Relaxed structures from a DFT study of interstitial H in amorphous In-Ga oxide (In:Ga = 1:2)

They can include metastable forms and reference structures, such as a clean host or a free molecule. Learned potentials proposed many of the starting structures, and made any amorphous part.

A periodic cell (Ga48HIn24O108, charge -1), relaxed in r2SCAN:
181
Lattice="13.0356 0 0 0 13.0356 0 0 0 13.0356" pbc="T T T"
Ga 10.693 0.605 0.115
O 0.873 1.755 0.213
O 3.726 2.816 0.184
O 1.163 6.444 0.16
O 4.28 10.921 0.213
O 6.44 4.591 0.364
O 6.181 8.703 0.501
O 10.972 2.359 0.555
O 8.788 8.173 0.745
Ga 9.995 9.69 0.692
O 3.868 5.634 0.793
Ga 12.765 3.025 0.884
O 3.351 8.46 0.913
In 2.772 1.063 1.012
Ga 4.787 4.079 1.047
In 5.741 12.186 1.146
In 2.394 10.383 1.244
O 7.955 2.441 1.311
Ga 8.014 4.293 1.339
In 10.414 6.756 1.328
O 0.542 9.287 1.409
O 10.9 12.645 1.654
O 1.55 12.407 1.806
O 0.977 3.99 1.913
Ga 0.954 5.847 1.879
O 8.931 10.651 1.861
O 10.956 8.695 2.019
O 9.115 5.439 2.243
In 4.178 7.095 2.241
In 7.383 9.186 2.171
O 4.322 0.234 2.263
O 7.583 0.033 2.374
O 12.237 6.15 2.368
Ga 9.291 12.314 2.566
In 12.77 12.822 2.726
O 12.491 1.899 2.848
O 4.833 3.591 2.808
O 6.118 10.827 2.774
Ga 12.495 9.148 2.907
O 2.317 6.357 3.044
O 2.291 1.753 3.073
Ga 7.782 1.856 3.11
O 5.902 6.107 3.079
O 2.983 10.567 3.269
O 7.567 3.789 3.435
Ga 1.019 3.036 3.5
O 5.084 8.445 3.532
O 9.572 1.545 3.594
O 12.51 10.899 3.609
In 2.818 12.609 3.617
Ga 4.649 10.15 3.772
O 7.823 8.268 3.971
Ga 11.157 2.539 4.074
Ga 5.951 4.542 4.093
Ga 8.844 5.2 4.086
In 3.927 2.412 4.28
O 10.056 6.657 4.385
O 12.915 8.084 4.368
In 6.838 12.1 4.372
O 9.217 12.141 4.423
O 12.653 3.838 4.494
In 12.073 6.09 4.459
Ga 6.235 7.323 4.535
O 6.824 1.115 4.628
Ga 2.705 5.655 4.72
O 2.294 3.811 4.819
O 10.082 3.963 4.777
O 0.97 12.79 4.766
Ga 9.354 8.216 5.001
O 7.342 5.806 5.244
Ga 0.304 11.121 5.247
O 3.545 0.606 5.32
O 4.327 6.183 5.286
O 5.07 11.112 5.271
Ga 9.367 0.765 5.429
O 10.462 9.632 5.376
O 11.189 1.268 5.529
O 5.346 3.395 5.453
O 7.546 10.543 5.643
O 1.175 6.131 5.665
O 1.515 9.856 5.766
Ga 1.012 8.022 5.93
Ga 9.293 10.978 6.041
O 5.927 8.165 6.248
Ga 1.923 0.68 6.313
O 8.588 2.211 6.371
In 0.524 4.179 6.405
O 11.739 5.518 6.459
O 0.649 1.973 6.561
In 6.516 2.077 6.567
Ga 9.775 3.57 6.578
Ga 6.033 10.016 6.612
O 2.871 8.068 6.737
O 9.143 7.63 6.83
O 12.298 11.254 6.753
O 9.195 12.625 6.916
Ga 4.491 7.122 7.009
Ga 12.019 1.455 7.154
Ga 7.425 6.094 7.169
Ga 11.418 9.666 7.214
Ga 2.705 9.901 7.241
O 8.972 5.025 7.33
O 12.605 8.207 7.266
O 2.092 12.049 7.267
Ga 10.392 6.313 7.364
O 6.188 0.192 7.481
O 5.648 5.664 7.556
O 3.125 1.458 7.679
O 11.193 3.06 7.674
O 4.466 10.487 7.701
In 4.186 12.664 7.693
O 9.709 10.133 7.777
O 7.084 10.214 8.29
O 6.45 3.135 8.439
O 0.812 4.143 8.42
Ga 8.48 8.819 8.372
In 0.357 11.646 8.567
In 7.934 12.526 8.584
O 12.1 0.433 8.659
O 3.351 4.359 8.671
O 7.484 7.236 8.689
Ga 5.2 4.453 8.907
O 4.687 7.836 8.867
O 1.879 9.669 8.909
Ga 2.799 2.599 8.993
O 10.939 6.14 9.102
O 8.736 1.42 9.221
O 12.075 10.054 9.209
In 11.913 4.244 9.335
O 1.954 7.061 9.343
In 0.229 8.245 9.315
Ga 7.891 2.975 9.626
Ga 1.818 5.256 9.626
In 5.524 10.514 9.747
O 4.175 12.282 9.794
Ga 3.206 8.347 9.878
O 9.512 8.481 9.895
In 10.552 0.864 10.045
Ga 6.119 7.186 10.01
O 8.458 4.658 10.107
O 9.462 11.979 10.185
O 1.316 12.308 10.208
O 4.266 2.484 10.304
O 5.738 5.364 10.44
O 6.774 12.223 10.431
O 1.654 2.489 10.491
O 0.11 5.456 10.492
In 9.502 6.495 10.597
In 10.472 10.168 10.573
O 10.92 2.954 10.661
O 3.769 9.947 10.848
O 6.286 8.899 10.895
In 4.948 0.674 11.073
Ga 2.715 11.504 11.175
O 7.117 2.767 11.334
O 2.705 4.952 11.285
In 0.773 0.803 11.425
O 0.042 8.118 11.401
O 7.623 6.776 11.535
O 3.862 7.573 11.519
Ga 3.057 3.198 11.581
Ga 7.221 4.797 11.62
O 11.751 0.266 11.678
Ga 8.131 11.849 11.698
O 8.758 10.088 12.047
O 2.985 0.19 12.077
Ga 12.685 6.262 12.054
Ga 10.566 3.705 12.329
O 10.862 6.7 12.285
Ga 7.574 8.509 12.282
O 8.935 0.433 12.446
O 1.5 10.624 12.351
Ga 2.894 6.376 12.476
O 11.362 10.149 12.519
Ga 4.542 9.108 12.608
Ga 0.073 9.49 12.642
O 8.972 4.489 12.717
Ga 7.524 1.679 12.759
O 5.931 0.79 12.852
O 12.152 4.495 12.906
H 7.089 11.54 12.993

A periodic cell (Ga48HIn24O108, charge -1), relaxed in HSE06:
181
Lattice="13.0356 0 0 0 13.0356 0 0 0 13.0356" pbc="T T T"
Ga 10.705 0.607 0.117
O 0.9 1.779 0.181
O 3.728 2.819 0.184
O 1.158 6.434 0.159
O 4.264 10.929 0.242
O 6.438 4.59 0.367
O 11.002 2.36 0.547
O 6.195 8.744 0.467
O 8.79 8.186 0.73
Ga 10.004 9.693 0.669
Ga 12.783 3.043 0.827
O 3.863 5.642 0.809
In 2.772 1.068 1.006
O 3.36 8.493 0.983
Ga 4.784 4.087 1.052
In 5.734 12.18 1.143
O 7.944 2.429 1.303
Ga 8.011 4.28 1.336
In 10.399 6.763 1.324
In 2.383 10.403 1.265
O 0.536 9.311 1.41
O 10.909 12.653 1.655
O 8.949 10.658 1.841
O 1.54 12.426 1.807
O 0.929 3.985 1.921
Ga 0.927 5.84 1.876
O 10.965 8.697 1.994
In 7.409 9.201 2.132
O 4.317 0.239 2.237
O 9.096 5.449 2.232
In 4.133 7.087 2.28
O 7.582 0.024 2.386
O 12.219 6.16 2.367
Ga 9.304 12.313 2.569
In 12.769 12.809 2.743
O 4.819 3.595 2.812
O 6.128 10.808 2.759
O 12.489 1.857 2.906
Ga 12.49 9.154 2.905
O 2.285 6.332 3.049
O 2.286 1.774 3.053
Ga 7.807 1.845 3.1
O 5.866 6.11 3.095
O 2.998 10.618 3.276
O 7.561 3.778 3.415
Ga 0.973 3.016 3.497
O 9.582 1.54 3.579
O 5.023 8.434 3.574
O 12.53 10.897 3.62
In 2.822 12.649 3.605
Ga 4.654 10.156 3.763
O 7.818 8.274 3.932
Ga 11.142 2.52 4.097
Ga 5.953 4.532 4.081
Ga 8.844 5.204 4.074
In 3.868 2.466 4.291
In 12.055 6.112 4.45
O 10.042 6.671 4.362
O 12.915 8.09 4.365
In 6.887 12.048 4.359
O 9.237 12.127 4.417
O 12.621 3.841 4.496
Ga 6.243 7.339 4.513
O 7.049 1.04 4.723
Ga 2.66 5.646 4.733
O 2.248 3.807 4.816
O 10.052 3.955 4.774
O 0.987 12.784 4.768
Ga 9.341 8.227 4.99
O 7.341 5.812 5.223
O 3.528 0.647 5.3
O 4.282 6.135 5.307
Ga 0.335 11.119 5.254
O 5.121 11.112 5.254
Ga 9.259 0.789 5.422
O 5.383 3.334 5.416
O 10.463 9.628 5.38
O 11.11 1.282 5.563
O 7.577 10.489 5.627
O 1.137 6.129 5.666
O 1.528 9.847 5.79
Ga 1.001 8.018 5.94
Ga 9.302 10.983 6.042
O 5.915 8.151 6.233
Ga 1.92 0.685 6.313
O 8.587 2.241 6.45
In 0.458 4.183 6.407
O 11.71 5.549 6.435
O 0.629 1.966 6.556
In 6.524 2.069 6.595
Ga 9.78 3.588 6.58
Ga 6.047 10.004 6.599
O 12.313 11.25 6.749
O 9.154 7.647 6.818
O 2.856 8.043 6.751
O 9.117 12.624 6.901
Ga 4.483 7.105 6.991
Ga 11.995 1.467 7.146
Ga 7.421 6.097 7.145
Ga 11.429 9.668 7.203
O 8.964 5.043 7.317
O 12.626 8.227 7.29
Ga 2.718 9.866 7.261
O 2.077 12.067 7.28
Ga 10.376 6.319 7.371
O 6.154 0.218 7.531
O 5.653 5.663 7.547
O 3.124 1.447 7.683
O 11.222 3.102 7.656
O 4.467 10.49 7.683
In 4.168 12.655 7.726
O 9.73 10.14 7.775
O 7.081 10.201 8.267
O 0.801 4.178 8.404
Ga 8.49 8.827 8.357
O 6.446 3.142 8.454
O 12.073 0.444 8.649
In 0.336 11.689 8.559
In 7.922 12.554 8.595
O 3.363 4.345 8.696
O 7.499 7.237 8.657
Ga 5.211 4.47 8.908
O 4.684 7.811 8.867
O 1.934 9.656 8.943
Ga 2.832 2.585 9.002
O 10.925 6.118 9.1
O 12.099 10.078 9.215
O 8.732 1.419 9.261
In 11.918 4.249 9.343
In 0.272 8.294 9.326
O 1.955 7.063 9.385
Ga 7.888 2.982 9.637
Ga 1.813 5.255 9.624
In 5.545 10.498 9.741
O 4.181 12.26 9.808
Ga 3.232 8.334 9.903
O 9.527 8.484 9.876
Ga 6.148 7.185 9.972
In 10.554 0.865 10.056
O 8.475 4.657 10.118
O 9.477 11.982 10.186
O 1.304 12.286 10.216
O 4.266 2.449 10.325
O 5.761 5.38 10.432
O 6.788 12.191 10.421
O 1.665 2.472 10.477
O 0.113 5.439 10.5
In 9.515 6.503 10.593
In 10.477 10.17 10.553
O 10.925 2.954 10.655
O 6.336 8.877 10.835
O 3.816 9.945 10.869
In 4.923 0.646 11.089
Ga 2.716 11.48 11.172
O 7.127 2.781 11.346
O 2.707 4.935 11.283
In 0.789 0.795 11.417
O 0.028 8.124 11.398
O 7.656 6.773 11.535
Ga 3.055 3.184 11.58
Ga 7.238 4.806 11.625
O 3.829 7.594 11.569
O 11.766 0.291 11.678
Ga 8.144 11.847 11.692
Ga 12.681 6.27 12.042
O 8.767 10.089 12.031
O 2.976 0.175 12.078
Ga 10.566 3.701 12.321
O 10.858 6.692 12.29
Ga 7.579 8.515 12.252
O 8.946 0.432 12.447
O 1.52 10.6 12.354
Ga 2.888 6.345 12.476
O 11.366 10.149 12.496
Ga 0.075 9.492 12.64
Ga 7.528 1.673 12.747
O 8.975 4.468 12.725
Ga 4.516 9.118 12.657
O 5.948 0.76 12.826
O 12.148 4.5 12.879
H 7.099 11.536 13.001

A periodic cell (Ga48HIn24O108, charge -1), relaxed in r2SCAN:
181
Lattice="13.0356 0 0 0 13.0356 0 0 0 13.0356" pbc="T T T"
Ga 10.908 0.496 0.101
O 3.821 2.784 0.143
O 1.197 6.463 0.162
O 6.452 4.614 0.286
O 6.271 8.646 0.326
O 11.387 2.23 0.435
O 4.397 10.835 0.385
Ga 13.003 3.124 0.596
O 3.943 5.667 0.685
O 8.933 8.259 0.653
Ga 10.019 9.822 0.82
O 3.368 8.451 0.911
In 2.79 1.078 0.953
Ga 4.78 4.072 1.006
In 2.434 10.402 1.224
Ga 7.983 4.078 1.275
In 5.701 12.213 1.281
O 7.289 2.318 1.405
O 0.547 9.398 1.442
In 10.421 6.878 1.626
O 10.951 12.611 1.699
O 1.532 12.492 1.761
O 0.999 3.965 1.87
Ga 1.003 5.841 1.868
In 7.404 9.209 1.979
O 8.958 10.675 2.049
O 9.14 5.275 2.054
In 4.189 7.076 2.212
O 10.973 8.837 2.172
O 4.368 0.366 2.308
O 12.32 6.169 2.389
O 7.609 12.996 2.492
Ga 9.375 12.36 2.677
O 4.762 3.751 2.804
O 6.129 10.752 2.755
In 12.784 12.836 2.822
O 2.263 1.791 2.978
O 5.952 6.171 3.025
O 2.367 6.3 3.022
Ga 12.556 9.254 2.977
O 12.487 1.837 3.054
Ga 7.741 1.821 3.161
O 2.996 10.659 3.246
O 7.559 3.785 3.405
Ga 0.934 3.016 3.481
O 9.568 1.588 3.566
In 2.797 12.683 3.599
O 4.9 8.396 3.663
O 12.547 10.96 3.729
O 7.819 8.334 3.819
Ga 4.635 10.145 3.755
Ga 8.851 5.16 3.959
O 10.058 6.728 4.017
Ga 5.95 4.61 4.083
In 3.881 2.472 4.2
Ga 11.119 2.565 4.167
In 12.117 6.164 4.442
Ga 6.299 7.394 4.442
O 12.982 8.134 4.372
In 6.941 12.007 4.372
O 12.597 3.906 4.481
O 9.341 12.181 4.523
Ga 2.686 5.615 4.715
O 7.116 1.021 4.804
O 2.227 3.782 4.796
Ga 9.368 8.271 4.833
O 0.976 12.868 4.814
O 10.003 4.003 4.863
O 7.371 5.798 5.155
O 5.155 11.103 5.228
O 3.531 0.683 5.263
O 4.333 6.053 5.298
O 5.381 3.352 5.364
O 10.503 9.606 5.427
Ga 0.34 11.211 5.372
Ga 9.246 0.835 5.52
O 1.165 6.149 5.633
O 11.08 1.367 5.67
O 7.638 10.501 5.668
O 1.568 9.928 5.771
Ga 1.056 8.063 5.933
Ga 9.376 10.969 6.092
O 6.005 8.149 6.216
Ga 1.933 0.793 6.327
In 0.443 4.22 6.397
O 11.653 5.612 6.382
O 8.562 2.313 6.548
O 9.003 7.562 6.548
In 6.471 2.106 6.587
O 2.908 8.094 6.631
Ga 6.074 10.023 6.588
O 0.62 2.048 6.664
Ga 9.749 3.69 6.705
Ga 4.498 7.143 6.894
O 12.334 11.25 6.887
Ga 7.533 6.306 7.03
O 9.225 12.61 6.99
Ga 2.777 9.91 7.204
Ga 11.989 1.515 7.267
Ga 10.41 6.532 7.264
O 12.697 8.223 7.253
Ga 11.491 9.637 7.322
O 2.087 12.185 7.28
O 6.168 0.219 7.461
O 3.235 1.597 7.575
O 9.026 5.172 7.565
O 5.772 5.829 7.57
O 4.503 10.557 7.641
In 4.159 12.739 7.727
O 11.218 3.183 7.752
O 9.741 9.998 7.859
O 7.052 10.268 8.288
O 0.67 4.562 8.359
O 6.183 3.084 8.479
In 7.878 12.556 8.548
O 3.342 4.456 8.62
O 4.565 7.988 8.749
Ga 8.41 9.028 8.689
In 0.509 11.521 8.685
O 12.142 0.46 8.765
Ga 5.177 4.605 8.823
O 7.599 7.308 8.754
O 1.968 9.828 8.867
Ga 2.924 2.643 8.973
O 10.833 7.029 8.951
O 8.658 1.444 9.301
O 1.886 7.195 9.334
O 12.102 9.952 9.296
In 12.886 7.828 9.404
In 11.975 4.224 9.505
Ga 1.841 5.365 9.591
In 5.453 10.599 9.724
Ga 7.521 2.792 9.756
Ga 5.943 7.364 9.814
O 4.195 12.392 9.799
Ga 3.074 8.518 9.86
In 10.456 0.743 10.083
O 1.47 2.682 10.13
In 9.174 6.319 10.118
O 9.403 11.931 10.144
O 7.895 4.495 10.244
O 6.77 12.203 10.321
O 1.379 12.505 10.255
O 4.044 2.416 10.444
O 5.473 5.633 10.388
O 0.034 5.801 10.434
O 9.13 8.727 10.412
O 11.524 2.51 10.722
In 10.536 10.255 10.664
O 10.504 4.938 10.815
O 6.311 8.924 10.765
In 0.323 1.128 10.904
O 3.787 10.053 10.914
In 5.149 0.724 11.142
Ga 2.749 11.676 11.216
O 6.708 2.189 11.316
O 2.553 4.896 11.294
O 3.771 7.651 11.455
O 12.82 8.173 11.528
Ga 6.831 5.145 11.608
O 7.76 6.748 11.622
O 11.781 12.962 11.63
Ga 2.731 3.072 11.656
Ga 8.064 12.066 11.686
Ga 10.658 3.604 12.144
Ga 7.752 8.617 12.062
O 3.426 0.081 12.247
Ga 12.642 6.313 12.164
O 1.538 10.639 12.33
O 9.178 0.512 12.37
Ga 2.896 6.365 12.398
O 8.5 10.435 12.378
Ga 4.564 9.099 12.609
O 11.32 10.247 12.61
O 6.658 0.011 12.72
O 1.239 2.09 12.707
Ga 0.059 9.586 12.68
Ga 7.779 1.724 12.766
O 8.928 3.382 12.78
O 12.186 4.543 12.806
H 11.176 6.814 12.918

A periodic cell (Ga48HIn24O108, charge -1), relaxed in HSE06:
181
Lattice="13.0356 0 0 0 13.0356 0 0 0 13.0356" pbc="T T T"
Ga 10.907 0.508 0.109
O 3.804 2.797 0.147
O 1.203 6.442 0.167
O 6.459 4.597 0.272
O 6.278 8.698 0.297
O 11.395 2.238 0.437
O 4.362 10.841 0.385
Ga 13.007 3.128 0.568
O 3.957 5.675 0.687
O 8.93 8.259 0.652
Ga 10.025 9.808 0.806
In 2.787 1.082 0.949
Ga 4.782 4.073 1.003
O 3.378 8.466 0.955
In 2.422 10.405 1.246
Ga 7.998 4.07 1.259
In 5.675 12.203 1.267
O 7.324 2.311 1.408
O 0.542 9.408 1.449
In 10.419 6.874 1.624
O 10.953 12.632 1.711
O 1.523 12.508 1.771
O 0.962 3.957 1.872
Ga 0.988 5.828 1.873
O 9.134 5.278 2.048
In 7.413 9.217 1.962
O 8.969 10.67 2.027
In 4.16 7.067 2.236
O 10.982 8.829 2.155
O 4.353 0.355 2.28
O 12.315 6.175 2.397
O 7.623 12.991 2.503
O 6.135 10.755 2.732
Ga 9.38 12.342 2.679
O 4.782 3.728 2.794
In 12.784 12.832 2.832
O 2.266 1.809 2.964
O 5.916 6.163 3.04
O 2.354 6.278 3.025
Ga 12.55 9.257 2.983
O 12.484 1.817 3.102
Ga 7.756 1.812 3.167
O 3.012 10.692 3.245
O 7.572 3.779 3.401
Ga 0.918 3.01 3.482
O 9.57 1.593 3.599
In 2.797 12.709 3.592
O 4.9 8.402 3.652
Ga 4.645 10.151 3.739
O 12.555 10.961 3.738
O 7.815 8.329 3.796
Ga 8.857 5.155 3.955
O 10.056 6.726 4.006
Ga 5.969 4.59 4.064
In 3.86 2.504 4.204
Ga 11.118 2.56 4.195
In 12.111 6.176 4.441
Ga 6.297 7.397 4.43
O 12.981 8.136 4.376
In 6.948 12.005 4.358
O 12.59 3.911 4.488
O 9.349 12.175 4.522
Ga 2.664 5.616 4.728
O 7.125 1.008 4.809
O 2.213 3.787 4.786
Ga 9.359 8.264 4.823
O 0.988 12.861 4.82
O 9.998 4.004 4.877
O 7.37 5.8 5.14
O 3.513 0.718 5.245
O 5.172 11.105 5.207
O 5.391 3.344 5.35
O 4.3 6.054 5.318
O 10.487 9.598 5.426
Ga 0.351 11.212 5.38
Ga 9.238 0.827 5.522
O 1.149 6.151 5.64
O 7.634 10.498 5.647
O 11.064 1.377 5.704
O 1.57 9.927 5.785
Ga 1.043 8.066 5.947
Ga 9.362 10.959 6.088
O 5.989 8.159 6.197
Ga 1.936 0.799 6.329
In 0.412 4.232 6.403
O 11.656 5.637 6.375
O 9.003 7.541 6.526
In 6.466 2.105 6.583
O 8.549 2.303 6.557
O 2.893 8.09 6.642
Ga 6.073 10.03 6.574
O 0.621 2.056 6.657
Ga 9.736 3.673 6.71
Ga 4.492 7.152 6.88
O 12.354 11.239 6.901
Ga 7.539 6.3 7.013
O 9.188 12.597 6.983
Ga 2.785 9.898 7.209
Ga 11.999 1.53 7.279
Ga 10.396 6.521 7.263
O 12.697 8.234 7.271
Ga 11.489 9.642 7.332
O 2.089 12.2 7.292
O 6.15 0.247 7.492
O 3.237 1.589 7.586
O 9.02 5.164 7.554
O 5.779 5.854 7.575
O 4.502 10.57 7.628
O 11.222 3.201 7.75
O 9.736 9.987 7.847
In 4.152 12.741 7.76
O 7.044 10.267 8.272
O 0.672 4.543 8.364
O 6.195 3.105 8.474
O 3.354 4.455 8.636
In 7.874 12.588 8.555
O 7.622 7.309 8.739
O 4.551 7.987 8.745
Ga 8.403 9.042 8.698
In 0.529 11.502 8.689
O 12.141 0.475 8.771
Ga 5.188 4.621 8.818
O 10.823 7.021 8.946
O 1.984 9.831 8.872
Ga 2.942 2.645 8.977
O 8.669 1.453 9.317
O 12.098 9.951 9.307
O 1.871 7.201 9.355
In 12.871 7.824 9.413
In 11.977 4.218 9.508
Ga 1.838 5.369 9.585
In 5.465 10.595 9.72
Ga 7.517 2.795 9.763
Ga 5.96 7.371 9.762
O 4.213 12.384 9.814
Ga 3.077 8.515 9.87
In 10.467 0.747 10.085
O 1.488 2.653 10.13
In 9.178 6.314 10.117
O 9.42 11.944 10.146
O 7.886 4.495 10.259
O 6.787 12.186 10.316
O 1.372 12.477 10.271
O 4.053 2.405 10.45
O 5.489 5.66 10.377
O 0.023 5.8 10.425
O 9.141 8.739 10.401
O 11.533 2.511 10.719
O 6.341 8.916 10.717
In 10.532 10.263 10.664
O 10.496 4.922 10.793
In 0.332 1.115 10.895
O 3.807 10.053 10.913
In 5.149 0.716 11.149
Ga 2.756 11.664 11.237
O 6.717 2.151 11.31
O 2.545 4.888 11.287
O 3.737 7.667 11.484
O 12.826 8.162 11.538
Ga 2.734 3.063 11.648
Ga 6.832 5.176 11.608
O 7.789 6.754 11.624
O 11.783 12.989 11.638
Ga 8.072 12.064 11.684
Ga 7.753 8.628 12.043
Ga 10.66 3.604 12.132
O 3.427 0.086 12.248
Ga 12.656 6.309 12.161
O 1.55 10.624 12.345
O 9.176 0.5 12.387
Ga 2.898 6.344 12.398
O 8.519 10.431 12.359
Ga 4.541 9.104 12.633
O 11.326 10.237 12.597
O 1.241 2.088 12.697
Ga 0.063 9.58 12.684
O 6.654 13.025 12.722
Ga 7.783 1.712 12.767
O 8.94 3.369 12.774
O 12.186 4.545 12.788
H 11.168 6.802 12.921
